Relaxed structures from a DFT study of atomic Ni adsorbed on Ni(111)

They can include metastable forms and reference structures, such as a clean host or a free molecule. Learned potentials proposed many of the starting structures, and made any amorphous part.

A slab (Ni65, net moment 40.4 μB), relaxed in rev-vdW-DF2 with the first 32 atoms held:
65
Lattice="9.8909 0 0 -4.9455 8.5658 0 0 0 20" pbc="T T F"
Ni 0 0 6
Ni 2.473 0 6
Ni 4.946 0 6
Ni 7.418 0 6
Ni -1.236 2.141 6
Ni 1.236 2.141 6
Ni 3.709 2.141 6
Ni 6.182 2.141 6
Ni -2.473 4.283 6
Ni 0 4.283 6
Ni 2.473 4.283 6
Ni 4.946 4.283 6
Ni -3.709 6.424 6
Ni -1.236 6.424 6
Ni 1.236 6.424 6
Ni 3.709 6.424 6
Ni 0 1.428 8.019
Ni 2.473 1.428 8.019
Ni 4.946 1.428 8.019
Ni 7.418 1.428 8.019
Ni -1.236 3.569 8.019
Ni 1.236 3.569 8.019
Ni 3.709 3.569 8.019
Ni 6.182 3.569 8.019
Ni -2.473 5.71 8.019
Ni 0 5.71 8.019
Ni 2.473 5.71 8.019
Ni 4.946 5.71 8.019
Ni -3.709 7.852 8.019
Ni -1.236 7.852 8.019
Ni 1.236 7.852 8.019
Ni 3.709 7.852 8.019
Ni 1.24 0.711 10.03
Ni 3.712 0.711 10.028
Ni 6.184 0.71 10.032
Ni 8.658 0.71 10.031
Ni 0.004 2.853 10.03
Ni 2.478 2.851 10.038
Ni 4.945 2.851 10.038
Ni 7.42 2.854 10.031
Ni -1.233 4.996 10.032
Ni 1.239 4.997 10.037
Ni 3.712 4.994 10.034
Ni 6.185 4.997 10.038
Ni -2.469 7.136 10.029
Ni 0.003 7.136 10.029
Ni 2.473 7.134 10.037
Ni 4.952 7.134 10.038
Ni 2.447 0.017 12.038
Ni 4.978 0.015 12.042
Ni 7.428 0.001 12.029
Ni 9.888 0.001 12.029
Ni -1.234 2.14 12.029
Ni 1.234 2.144 12.029
Ni 6.19 2.143 12.03
Ni 0.004 4.275 12.029
Ni 2.478 4.282 12.034
Ni 4.948 4.282 12.034
Ni 7.421 4.276 12.03
Ni -1.232 6.389 12.043
Ni 1.238 6.423 12.049
Ni 3.713 6.421 12.034
Ni 3.713 2.136 12.05
Ni -3.702 6.424 12.05
Ni -1.239 7.853 13.803

A slab (Ni65, net moment 40.5 μB), relaxed in rev-vdW-DF2 with the first 32 atoms held:
65
Lattice="9.8909 0 0 -4.9455 8.5658 0 0 0 20" pbc="T T F"
Ni 0 0 6
Ni 2.473 0 6
Ni 4.946 0 6
Ni 7.418 0 6
Ni -1.236 2.141 6
Ni 1.236 2.141 6
Ni 3.709 2.141 6
Ni 6.182 2.141 6
Ni -2.473 4.283 6
Ni 0 4.283 6
Ni 2.473 4.283 6
Ni 4.946 4.283 6
Ni -3.709 6.424 6
Ni -1.236 6.424 6
Ni 1.236 6.424 6
Ni 3.709 6.424 6
Ni 0 1.428 8.019
Ni 2.473 1.428 8.019
Ni 4.946 1.428 8.019
Ni 7.418 1.428 8.019
Ni -1.236 3.569 8.019
Ni 1.236 3.569 8.019
Ni 3.709 3.569 8.019
Ni 6.182 3.569 8.019
Ni -2.473 5.71 8.019
Ni 0 5.71 8.019
Ni 2.473 5.71 8.019
Ni 4.946 5.71 8.019
Ni -3.709 7.852 8.019
Ni -1.236 7.852 8.019
Ni 1.236 7.852 8.019
Ni 3.709 7.852 8.019
Ni 1.24 0.711 10.032
Ni 3.713 0.712 10.033
Ni 6.185 0.717 10.039
Ni 8.657 0.711 10.033
Ni 0.003 2.854 10.032
Ni 2.477 2.854 10.032
Ni 4.95 2.854 10.033
Ni 7.421 2.854 10.033
Ni -1.233 4.995 10.033
Ni 1.24 4.996 10.033
Ni 3.713 4.995 10.033
Ni 6.185 4.995 10.023
Ni -2.469 7.135 10.033
Ni -0.001 7.135 10.039
Ni 2.48 7.134 10.039
Ni 4.948 7.136 10.033
Ni -0.001 0.006 12.03
Ni 2.479 0.005 12.031
Ni -1.229 2.134 12.03
Ni 1.24 2.14 12.031
Ni 3.708 2.134 12.031
Ni 6.185 2.141 12.048
Ni -2.438 4.263 12.036
Ni 0.011 4.281 12.03
Ni 2.467 4.281 12.03
Ni 4.916 4.262 12.036
Ni -1.234 6.422 12.048
Ni 1.239 6.425 12.034
Ni 3.713 6.422 12.046
Ni -3.705 6.462 12.034
Ni 0.004 8.564 12.035
Ni 2.474 8.564 12.034
Ni 6.184 5.001 13.793
